Relaxed structures from a DFT study of N on O's site in a stack of monoclinic HfO2(010) between Mo(110) electrodes with 5.6 more O per nm²

They can include metastable forms and reference structures, such as a clean host or a free molecule. Learned potentials proposed many of the starting structures, and made any amorphous part.

A periodic cell (Hf56Mo75NO123), relaxed in r2SCAN:
255
Lattice="10.59 0 0 -1.6816 10.0883 0 -0.1836 -0.7258 30.254" pbc="T T T"
Mo 7.861 5.621 0.011
Mo 7.556 0.47 0.107
Mo 4.97 2.464 0.051
Mo 7.628 3.062 0.09
Mo -0.216 3.803 0.126
Mo -0.068 6.433 0.08
Mo 8.114 8.322 0.065
Mo 0.191 9.088 0.115
Mo 3.746 3.411 2.143
Mo 3.989 6.096 2.131
Mo 4.221 8.761 2.122
Mo 0.766 0.016 2.163
Mo 3.476 0.695 2.172
Mo 6.17 1.36 2.151
Mo 8.952 2.067 2.245
Mo 1.021 2.69 2.177
Mo 6.441 4.08 2.246
Mo 9.126 4.75 2.245
Mo 1.289 5.422 2.221
Mo 6.653 6.756 2.217
Mo -1.185 7.391 2.226
Mo 1.523 8.076 2.207
Mo 6.983 9.463 2.152
Mo 7.408 0.378 4.39
Mo 10.111 1.038 4.396
Mo 2.251 1.719 4.389
Mo 4.947 2.389 4.377
Mo 7.662 3.071 4.387
Mo -0.201 3.741 4.433
Mo 2.515 4.429 4.391
Mo 5.186 5.074 4.418
Mo 7.918 5.75 4.44
Mo 0.046 6.417 4.435
Mo 2.77 7.108 4.411
Mo 5.473 7.766 4.397
Mo 8.186 8.443 4.434
Mo 0.302 9.104 4.422
Mo 3.021 9.775 4.366
Mo 6.21 1.338 6.503
Mo 1.062 2.737 6.543
Mo 3.5 0.716 6.599
Mo 8.922 2.032 6.601
Mo 6.401 4.05 6.594
Mo 9.168 4.75 6.621
Mo 6.666 6.736 6.639
Mo 1.53 8.113 6.629
Mo 4.245 8.775 6.625
Mo 6.959 9.411 6.628
Mo 0.775 0.007 6.653
Mo 3.727 3.403 6.667
Mo 1.272 5.43 6.665
Mo 3.979 6.092 6.685
Mo -1.195 7.401 6.692
Mo 10.204 1.272 8.675
Mo 7.619 2.913 8.684
Mo 0.263 9.169 8.738
Mo 3.082 9.794 8.688
Mo 7.409 0.385 8.841
Mo 2.244 1.693 8.791
Mo 5.065 2.28 8.769
Mo 2.4 4.324 8.811
Mo 7.861 5.61 8.752
Mo -0.218 3.884 8.859
Mo 5.297 4.979 8.947
Mo 0.085 6.516 8.944
Mo 2.691 7.186 8.883
Mo 5.459 7.732 8.851
Mo 7.981 8.42 8.913
O 9.328 0.075 9.988
O 3.503 5.49 10.061
O 9.433 5.401 10.207
O -0.937 8.128 10.239
O -0.238 2.515 10.539
O 2.342 2.917 10.508
N 4.944 3.009 10.518
O 4.035 7.957 10.501
O 2.146 0.274 10.6
O 6.584 5.313 10.613
O 6.796 7.864 10.591
O 7.789 2.965 10.689
O 1.347 7.106 10.661
O 7.028 0.379 10.936
Hf 8.805 1.428 11.54
Hf 3.673 1.545 11.464
Hf 8.087 6.458 11.538
Hf 2.91 6.469 11.754
Hf 6.328 3.653 11.948
Hf 0.31 8.714 11.896
Hf 0.962 3.444 11.972
Hf 5.48 8.755 11.979
O 2.086 9.74 12.465
O 2.608 4.702 12.624
O 8.88 -0.295 12.695
O 7.982 4.827 12.74
O -1.157 7.382 12.896
O 2.259 2.225 13.045
O -0.408 2.26 13.056
O 4.906 2.305 13.067
O 7.556 2.307 13.147
O 6.777 7.319 13.121
O 4.135 7.405 13.078
O 1.5 7.383 13.173
O 0.072 4.769 13.313
O 5.307 4.836 13.343
O 1.04 -0.304 13.392
O 6.304 -0.29 13.562
Hf 3.685 3.708 14.105
Hf 8.972 3.711 14.111
Hf 8.18 8.722 14.082
Hf 2.871 8.803 14.152
Hf 0.163 6.458 14.534
Hf 0.985 1.385 14.576
Hf 6.28 1.458 14.585
Hf 5.475 6.483 14.57
O 4.494 0.43 15.216
O 9.862 0.355 15.228
O 3.708 5.435 15.213
O 9.037 5.424 15.237
O 2.407 2.811 15.572
O 7.717 2.836 15.627
O -1.036 7.852 15.639
O 1.599 7.882 15.642
O 6.9 7.878 15.614
O -0.228 2.818 15.672
O 5.048 2.863 15.692
O 4.242 7.869 15.693
O 1.08 5.415 16.009
O 6.376 5.416 16.037
O 1.888 0.381 16.083
O 7.177 0.409 16.105
Hf 8.943 1.432 16.712
Hf 3.628 1.456 16.736
Hf 2.813 6.484 16.711
Hf 8.11 6.482 16.708
Hf 1.053 3.691 17.137
Hf 0.231 8.718 17.146
Hf 6.359 3.691 17.159
Hf 5.526 8.739 17.155
O 3.652 -0.302 17.815
O 8.953 -0.305 17.813
O 2.803 4.733 17.798
O 8.096 4.745 17.815
O -0.366 2.298 18.191
O 4.928 2.298 18.203
O -1.201 7.349 18.176
O 4.089 7.345 18.202
O 2.272 2.308 18.266
O 7.578 2.302 18.277
O 1.445 7.336 18.279
O 6.741 7.341 18.271
O 0.156 4.742 18.635
O 1.014 -0.317 18.666
O 6.304 -0.32 18.675
O 5.447 4.744 18.652
Hf 3.706 3.703 19.309
Hf 9.002 3.692 19.301
Hf 2.866 8.733 19.308
Hf 8.168 8.733 19.305
Hf 0.996 1.422 19.741
Hf 6.298 1.427 19.747
Hf 0.162 6.468 19.748
Hf 5.448 6.484 19.741
O 4.551 0.377 20.415
O 9.846 0.381 20.403
O 3.701 5.434 20.402
O 9.001 5.434 20.392
O 2.43 2.811 20.788
O 7.722 2.822 20.778
O 1.585 7.869 20.79
O 6.876 7.876 20.782
O -0.222 2.822 20.857
O 5.071 2.82 20.86
O -1.061 7.861 20.864
O 4.228 7.858 20.89
O 1.066 5.419 21.24
O 6.351 5.433 21.235
O 1.901 0.383 21.258
O 7.201 0.383 21.252
Hf 3.645 1.421 21.901
Hf 8.943 1.436 21.898
Hf 2.8 6.48 21.916
Hf 8.091 6.484 21.891
Hf 1.07 3.663 22.33
Hf 6.355 3.691 22.317
Hf 0.228 8.724 22.338
Hf 5.507 8.731 22.347
O 3.64 -0.302 23.039
O 8.939 -0.297 23.018
O 2.807 4.731 22.994
O 8.098 4.741 22.965
O -0.35 2.274 23.375
O 4.925 2.287 23.37
O 7.576 2.298 23.419
O 1.434 7.335 23.432
O 4.07 7.346 23.43
O 6.723 7.338 23.437
O -1.211 7.351 23.382
O 2.286 2.288 23.48
O 6.263 -0.305 23.826
O 0.162 4.728 23.805
O 5.445 4.727 23.827
O 1.029 -0.314 23.86
Hf 3.7 3.678 24.48
Hf 9.002 3.695 24.451
Hf 2.871 8.762 24.531
Hf 8.184 8.751 24.472
Hf 6.272 1.447 24.908
Hf 0.166 6.437 24.905
Hf 5.456 6.45 24.935
Hf 1.031 1.396 24.988
O 3.73 5.36 25.633
O 9.009 5.424 25.57
O 9.952 0.316 25.691
O 4.608 0.36 25.733
O 7.681 2.869 25.89
O 1.601 7.799 25.922
O 6.933 7.865 25.914
O -0.268 2.81 25.983
O 5.077 2.822 26.011
O 2.38 2.872 25.999
O -1.021 7.85 26.087
O 4.253 7.771 26.185
O 7.293 0.334 26.266
O 1.032 5.403 26.433
O 6.399 5.47 26.417
O 2.086 0.357 26.477
Hf 8.878 1.512 27.037
Hf 2.783 6.36 27.124
Hf 8.159 6.496 27.124
Hf 3.683 1.659 27.153
Hf 0.3 8.646 27.431
Hf 5.684 8.753 27.375
Hf 6.416 3.734 27.514
Hf 0.877 3.604 27.579
O 8.077 4.824 28.231
O 7.389 2.179 28.323
O 8.704 -0.101 28.391
O -0.459 2.229 28.486
O 2.166 2.333 28.52
O 4.725 3.041 28.506
O 2.135 4.933 28.541
O 6.799 7.372 28.489
O 1.965 7.787 28.454
O -0.89 7.193 28.65
O 3.936 0.463 28.841
O 4.212 6.048 28.829
O 1.099 -0.29 28.932
O 4.495 8.772 29.035
Mo 9.921 0.358 30.077
Mo 2.117 0.992 30.208
Mo 2.179 3.646 30.239
Mo 5.008 4.44 30.174
Mo 2.486 6.324 30.172
Mo 5.39 7.049 30.175
Mo 2.662 8.979 30.193

A periodic cell (Hf56Mo75NO123), relaxed in r2SCAN:
255
Lattice="10.59 0 0 -1.6816 10.0883 0 -0.1836 -0.7258 30.254" pbc="T T T"
Mo 7.84 5.619 0.016
Mo 7.534 0.47 0.107
Mo 4.944 2.46 0.055
Mo 7.602 3.056 0.094
Mo -0.237 3.792 0.127
Mo -0.096 6.426 0.087
Mo 8.084 8.313 0.062
Mo 0.161 9.092 0.121
Mo 3.707 3.408 2.144
Mo 3.958 6.093 2.127
Mo 4.186 8.759 2.118
Mo 0.73 0.017 2.161
Mo 3.444 0.692 2.179
Mo 6.134 1.358 2.155
Mo 0.978 2.693 2.182
Mo 1.251 5.421 2.222
Mo 6.623 6.756 2.22
Mo -1.222 7.386 2.225
Mo 1.491 8.072 2.212
Mo 6.947 9.468 2.164
Mo 8.918 2.066 2.253
Mo 6.408 4.076 2.252
Mo 9.089 4.742 2.257
Mo 7.37 0.366 4.391
Mo 10.07 1.038 4.417
Mo 2.203 1.705 4.387
Mo 4.915 2.383 4.384
Mo 7.611 3.061 4.409
Mo -0.243 3.734 4.438
Mo 2.482 4.42 4.391
Mo 5.153 5.069 4.411
Mo 7.888 5.745 4.445
Mo 2.734 7.098 4.409
Mo 5.443 7.758 4.395
Mo 8.155 8.444 4.438
Mo 0.252 9.086 4.413
Mo 2.993 9.769 4.383
Mo 0.008 6.408 4.45
Mo 3.403 0.675 6.541
Mo 6.152 1.333 6.56
Mo 8.853 2.06 6.634
Mo 1.013 2.739 6.563
Mo 3.675 3.405 6.632
Mo 6.366 4.051 6.618
Mo 6.635 6.741 6.626
Mo 1.495 8.116 6.644
Mo 4.208 8.764 6.631
Mo 6.918 9.421 6.638
Mo 0.719 0.014 6.677
Mo 9.109 4.728 6.652
Mo 1.231 5.421 6.673
Mo 3.949 6.087 6.678
Mo -1.23 7.392 6.686
Mo 4.847 2.14 8.606
Mo 10.131 1.27 8.656
Mo 0.223 9.15 8.741
Mo 2.251 1.673 8.838
Mo 2.422 4.289 8.836
Mo 7.857 5.66 8.757
Mo 5.461 7.728 8.831
Mo 3.089 9.682 8.753
Mo 7.408 0.42 8.876
Mo 7.44 2.903 8.908
Mo -0.2 3.873 8.873
Mo 0.069 6.483 8.909
Mo 2.702 7.117 8.856
Mo 7.979 8.414 8.921
Mo 5.32 4.935 8.963
O 9.308 0.07 10.001
O 3.53 5.481 10.08
N 5.413 3.132 10.193
O 9.424 5.413 10.187
O 3.954 8.064 10.418
O -1.012 8.159 10.354
O -0.098 2.433 10.524
O 2.185 0.288 10.595
O 2.543 2.924 10.56
O 6.657 5.389 10.633
O 1.319 7.105 10.646
O 6.768 7.895 10.586
O 8.036 3.073 10.801
O 7.027 0.454 10.987
Hf 3.815 1.479 11.392
Hf 8.137 6.542 11.529
Hf 8.898 1.425 11.566
Hf 2.899 6.497 11.734
Hf 6.443 3.722 11.928
Hf 0.317 8.727 11.901
Hf 1.051 3.439 11.955
Hf 5.5 8.795 11.969
O 2.126 9.756 12.441
O 2.654 4.728 12.614
O 8.905 -0.289 12.706
O 8.042 4.894 12.762
O 4.976 2.355 12.925
O -1.116 7.392 12.948
O 4.167 7.424 13.022
O 2.328 2.228 13.053
O -0.347 2.276 13.052
O 6.807 7.354 13.118
O 7.617 2.337 13.164
O 1.53 7.409 13.166
O 0.137 4.771 13.311
O 5.362 4.844 13.333
O 1.068 -0.282 13.391
O 6.335 -0.275 13.567
Hf 3.733 3.71 14.07
Hf 9.026 3.739 14.102
Hf 8.213 8.737 14.104
Hf 2.906 8.816 14.149
Hf 0.198 6.47 14.531
Hf 5.51 6.494 14.548
Hf 1.033 1.411 14.569
Hf 6.331 1.479 14.571
O 9.896 0.377 15.228
O 4.51 0.466 15.17
O 3.735 5.448 15.181
O 9.087 5.434 15.251
O 2.451 2.833 15.566
O 5.092 2.877 15.644
O 7.76 2.857 15.632
O -1.004 7.868 15.649
O 1.632 7.897 15.632
O 6.932 7.892 15.616
O -0.185 2.834 15.669
O 4.272 7.885 15.666
O 1.116 5.43 16.012
O 6.406 5.433 16.024
O 1.921 0.397 16.08
O 7.203 0.429 16.09
Hf 3.659 1.469 16.718
Hf 8.977 1.451 16.706
Hf 2.847 6.489 16.693
Hf 8.142 6.494 16.708
Hf 1.087 3.706 17.133
Hf 6.391 3.705 17.144
Hf 0.261 8.733 17.145
Hf 5.554 8.754 17.145
O 3.689 -0.29 17.796
O 8.975 -0.291 17.806
O 2.838 4.745 17.787
O 8.117 4.76 17.814
O -0.338 2.311 18.188
O 4.959 2.316 18.176
O -1.175 7.36 18.18
O 4.118 7.359 18.183
O 2.303 2.319 18.26
O 7.605 2.316 18.273
O 1.474 7.349 18.272
O 6.765 7.356 18.266
O 0.181 4.753 18.631
O 5.474 4.755 18.642
O 1.04 -0.305 18.662
O 6.329 -0.308 18.666
Hf 3.733 3.711 19.301
Hf 9.026 3.703 19.299
Hf 2.891 8.742 19.298
Hf 8.189 8.745 19.301
Hf 1.019 1.436 19.735
Hf 6.321 1.438 19.737
Hf 0.183 6.481 19.742
Hf 5.47 6.494 19.732
O 4.567 0.389 20.4
O 9.866 0.393 20.398
O 3.72 5.444 20.392
O 9.022 5.444 20.39
O 2.449 2.821 20.781
O 5.091 2.828 20.848
O 7.741 2.831 20.774
O 1.603 7.879 20.783
O 6.894 7.885 20.777
O -0.203 2.831 20.853
O -1.044 7.871 20.862
O 4.246 7.868 20.879
O 7.215 0.391 21.245
O 1.083 5.428 21.236
O 6.367 5.442 21.228
O 1.916 0.392 21.255
Hf 3.66 1.426 21.892
Hf 8.958 1.443 21.893
Hf 2.815 6.487 21.907
Hf 8.106 6.492 21.886
Hf 1.083 3.673 22.327
Hf 6.369 3.699 22.313
Hf 0.241 8.732 22.334
Hf 5.519 8.739 22.343
O 3.653 -0.296 23.032
O 8.949 -0.29 23.013
O 2.819 4.738 22.989
O 8.107 4.749 22.962
O -0.34 2.28 23.37
O 4.935 2.294 23.361
O 7.585 2.304 23.416
O 1.444 7.341 23.428
O 6.732 7.345 23.434
O -1.203 7.356 23.38
O 4.079 7.352 23.422
O 2.296 2.294 23.475
O 6.27 -0.3 23.821
O 0.167 4.735 23.8
O 5.453 4.733 23.821
O 1.037 -0.31 23.857
Hf 9.008 3.699 24.449
Hf 3.708 3.682 24.475
Hf 2.876 8.764 24.528
Hf 8.189 8.754 24.471
Hf 6.276 1.451 24.903
Hf 0.169 6.445 24.901
Hf 5.461 6.454 24.931
Hf 1.035 1.399 24.982
O 3.735 5.362 25.63
O 9.014 5.426 25.572
O 9.953 0.32 25.686
O 4.609 0.364 25.727
O 7.683 2.872 25.888
O 1.6 7.804 25.92
O 6.932 7.869 25.913
O -0.267 2.811 25.973
O 5.078 2.824 26.006
O 2.38 2.874 25.995
O -1.021 7.853 26.087
O 4.252 7.773 26.179
O 7.291 0.335 26.263
O 1.036 5.403 26.423
O 6.401 5.47 26.412
O 2.083 0.359 26.477
Hf 8.875 1.514 27.034
Hf 3.68 1.66 27.148
Hf 2.781 6.359 27.121
Hf 8.156 6.497 27.124
Hf 0.296 8.649 27.437
Hf 5.677 8.754 27.375
Hf 6.412 3.734 27.513
Hf 0.874 3.604 27.567
O 8.07 4.826 28.236
O 7.382 2.179 28.323
O 8.695 -0.1 28.391
O 1.961 7.782 28.45
O -0.471 2.249 28.476
O 2.156 2.336 28.515
O 4.718 3.038 28.501
O 2.112 4.938 28.543
O 6.785 7.368 28.485
O -0.903 7.194 28.651
O 3.909 0.458 28.838
O 4.195 6.041 28.833
O 1.074 -0.29 28.932
O 4.478 8.772 29.031
Mo 9.896 0.341 30.089
Mo 2.107 0.99 30.199
Mo 2.153 3.643 30.238
Mo 4.984 4.435 30.174
Mo 2.453 6.328 30.17
Mo 5.363 7.05 30.181
Mo 2.64 8.975 30.192

A periodic cell (Hf56Mo75NO123), relaxed in r2SCAN:
255
Lattice="10.59 0 0 -1.6816 10.0883 0 -0.1836 -0.7258 30.254" pbc="T T T"
Mo 7.835 5.609 0.017
Mo 7.528 0.459 0.109
Mo 4.949 2.449 0.05
Mo 7.605 3.045 0.087
Mo -0.238 3.79 0.123
Mo -0.098 6.422 0.084
Mo 8.094 8.313 0.065
Mo 0.174 9.075 0.115
Mo 3.714 3.398 2.143
Mo 3.958 6.087 2.125
Mo 4.187 8.746 2.133
Mo 0.732 0.005 2.166
Mo 3.444 0.682 2.173
Mo 6.137 1.347 2.151
Mo 8.916 2.053 2.248
Mo 0.987 2.678 2.168
Mo 6.406 4.068 2.247
Mo 1.261 5.409 2.222
Mo 6.626 6.745 2.211
Mo -1.21 7.376 2.227
Mo 1.491 8.066 2.21
Mo 6.951 9.452 2.153
Mo 9.098 4.734 2.252
Mo 7.374 0.357 4.397
Mo 10.083 1.024 4.392
Mo 2.211 1.695 4.388
Mo 4.912 2.373 4.378
Mo 7.621 3.048 4.384
Mo -0.235 3.723 4.434
Mo 2.486 4.411 4.379
Mo 5.162 5.068 4.413
Mo 7.887 5.733 4.432
Mo 0.023 6.408 4.445
Mo 2.738 7.085 4.417
Mo 5.436 7.746 4.395
Mo 8.152 8.427 4.436
Mo 0.271 9.081 4.428
Mo 2.983 9.761 4.38
Mo 6.155 1.313 6.51
Mo 3.428 0.677 6.597
Mo 8.884 2.01 6.615
Mo 1.015 2.729 6.553
Mo 3.677 3.39 6.624
Mo 6.378 4.05 6.578
Mo 9.132 4.723 6.603
Mo 6.913 9.403 6.628
Mo 0.721 -0.008 6.654
Mo 1.232 5.428 6.671
Mo 3.947 6.062 6.688
Mo 6.639 6.737 6.653
Mo -1.259 7.362 6.682
Mo 1.51 8.135 6.671
Mo 4.188 8.762 6.652
Mo 4.964 2.326 8.634
Mo 7.627 2.948 8.633
Mo 10.136 1.199 8.684
Mo 0.134 9.087 8.719
Mo 7.22 0.335 8.791
Mo 2.236 1.654 8.79
Mo 7.841 5.61 8.754
Mo 0.08 6.438 8.816
Mo 2.785 7.106 8.839
Mo 5.461 7.703 8.845
Mo -0.162 3.792 8.881
Mo 2.35 4.192 8.871
Mo 3.069 9.838 8.878
Mo 5.294 4.887 9.017
Mo 7.992 8.489 8.966
O 8.979 0.213 10.027
O 3.426 5.41 10.053
O 9.438 5.429 10.154
O 2.656 0.023 10.38
N 5.066 3.14 10.425
O 4.094 7.705 10.52
O -1.146 8.296 10.531
O -0.154 2.504 10.594
O 2.476 2.715 10.576
O 6.662 5.356 10.619
O 1.315 7.15 10.598
O 6.738 7.912 10.569
O 7.752 2.725 10.655
O 5.986 0.22 10.786
Hf 4.049 1.433 11.351
Hf 8.142 6.577 11.511
Hf 8.968 1.521 11.667
Hf 2.872 6.473 11.73
Hf 6.417 3.712 11.921
Hf 0.341 8.701 11.935
Hf 5.334 8.795 11.895
Hf 1.13 3.421 11.997
O 8.773 -0.265 12.62
O 2.709 4.695 12.606
O 2.034 9.782 12.612
O 8.11 4.837 12.665
O 5.023 2.322 13.022
O -1.131 7.373 12.992
O 2.347 2.239 13.136
O -0.314 2.298 13.094
O 6.791 7.345 13.088
O 4.135 7.436 13.055
O 7.65 2.341 13.155
O 1.512 7.374 13.162
O 0.977 -0.243 13.307
O 0.177 4.769 13.356
O 5.389 4.834 13.358
O 6.315 -0.258 13.535
Hf 8.159 8.76 14.045
Hf 3.753 3.685 14.101
Hf 9.042 3.768 14.114
Hf 2.892 8.819 14.183
Hf 5.505 6.503 14.545
Hf 1.046 1.402 14.591
Hf 6.34 1.482 14.588
Hf 0.187 6.476 14.551
O 9.876 0.379 15.2
O 3.728 5.447 15.184
O 9.065 5.446 15.246
O 4.577 0.441 15.26
O 2.467 2.829 15.617
O 7.768 2.861 15.628
O -1.03 7.889 15.65
O 1.62 7.886 15.64
O 6.92 7.902 15.593
O -0.171 2.823 15.683
O 5.104 2.877 15.674
O 4.273 7.876 15.693
O 1.101 5.432 16.045
O 6.4 5.446 16.034
O 1.941 0.371 16.064
O 7.226 0.421 16.092
Hf 8.983 1.448 16.707
Hf 3.671 1.464 16.748
Hf 2.847 6.479 16.705
Hf 8.13 6.517 16.706
Hf 1.094 3.701 17.148
Hf 6.399 3.718 17.154
Hf 0.253 8.722 17.156
Hf 5.552 8.754 17.151
O 3.669 -0.293 17.829
O 8.983 -0.294 17.808
O 2.846 4.741 17.802
O 8.128 4.768 17.811
O -0.336 2.308 18.197
O 4.964 2.316 18.197
O -1.176 7.357 18.186
O 4.114 7.355 18.202
O 2.307 2.313 18.284
O 7.609 2.318 18.273
O 1.471 7.343 18.282
O 6.764 7.358 18.264
O 1.032 -0.302 18.662
O 6.325 -0.306 18.665
O 0.189 4.745 18.652
O 5.479 4.755 18.655
Hf 3.737 3.708 19.317
Hf 9.027 3.704 19.299
Hf 2.889 8.738 19.309
Hf 8.19 8.746 19.306
Hf 1.019 1.434 19.745
Hf 6.324 1.438 19.742
Hf 5.469 6.495 19.739
Hf 0.184 6.476 19.75
O 4.576 0.385 20.416
O 9.867 0.389 20.407
O 3.723 5.442 20.405
O 9.02 5.443 20.394
O 2.452 2.82 20.797
O 7.742 2.83 20.777
O 1.605 7.876 20.793
O 6.894 7.882 20.779
O -0.203 2.829 20.86
O 5.094 2.826 20.858
O -1.043 7.87 20.867
O 4.247 7.866 20.891
O 7.22 0.388 21.247
O 1.084 5.427 21.247
O 6.367 5.441 21.237
O 1.921 0.387 21.258
Hf 3.664 1.422 21.9
Hf 8.959 1.442 21.897
Hf 2.816 6.484 21.917
Hf 8.106 6.49 21.89
Hf 1.085 3.669 22.333
Hf 6.37 3.699 22.318
Hf 0.242 8.728 22.339
Hf 5.521 8.738 22.348
O 3.651 -0.298 23.041
O 8.95 -0.292 23.02
O 2.82 4.736 22.998
O 8.11 4.747 22.966
O -0.338 2.276 23.375
O 4.937 2.291 23.368
O 7.587 2.302 23.42
O 1.445 7.339 23.434
O 4.081 7.349 23.431
O 6.733 7.343 23.438
O -1.202 7.353 23.384
O 2.298 2.291 23.484
O 6.268 -0.302 23.823
O 0.168 4.731 23.806
O 5.454 4.729 23.828
O 1.036 -0.312 23.86
Hf 3.709 3.678 24.482
Hf 9.009 3.696 24.452
Hf 2.877 8.761 24.533
Hf 8.189 8.75 24.474
Hf 6.277 1.449 24.906
Hf 0.17 6.441 24.905
Hf 5.461 6.451 24.935
Hf 1.036 1.397 24.984
O 3.735 5.359 25.636
O 9.013 5.423 25.575
O 9.956 0.315 25.692
O 4.611 0.36 25.732
O 7.684 2.87 25.891
O 1.601 7.801 25.924
O 6.934 7.865 25.917
O -0.265 2.808 25.974
O 5.079 2.819 26.01
O 2.381 2.87 26.002
O -1.021 7.849 26.088
O 4.253 7.77 26.184
O 7.294 0.331 26.264
O 1.036 5.401 26.428
O 6.4 5.467 26.418
O 2.085 0.355 26.479
Hf 8.878 1.51 27.033
Hf 2.781 6.356 27.125
Hf 8.158 6.492 27.126
Hf 3.683 1.652 27.154
Hf 0.296 8.646 27.434
Hf 5.68 8.752 27.376
Hf 6.413 3.73 27.514
Hf 0.879 3.598 27.567
O 8.069 4.822 28.238
O 7.382 2.171 28.321
O 8.696 -0.103 28.394
O -0.471 2.249 28.472
O 2.158 2.322 28.52
O 4.718 3.033 28.503
O 2.124 4.927 28.541
O 6.789 7.366 28.491
O 1.952 7.776 28.456
O -0.899 7.184 28.648
O 3.923 0.446 28.836
O 4.198 6.036 28.831
O 1.075 -0.298 28.936
O 4.479 8.76 29.03
Mo 9.902 0.33 30.088
Mo 2.085 0.989 30.214
Mo 2.154 3.636 30.236
Mo 4.99 4.427 30.171
Mo 2.464 6.313 30.174
Mo 5.372 7.038 30.176
Mo 2.645 8.966 30.193
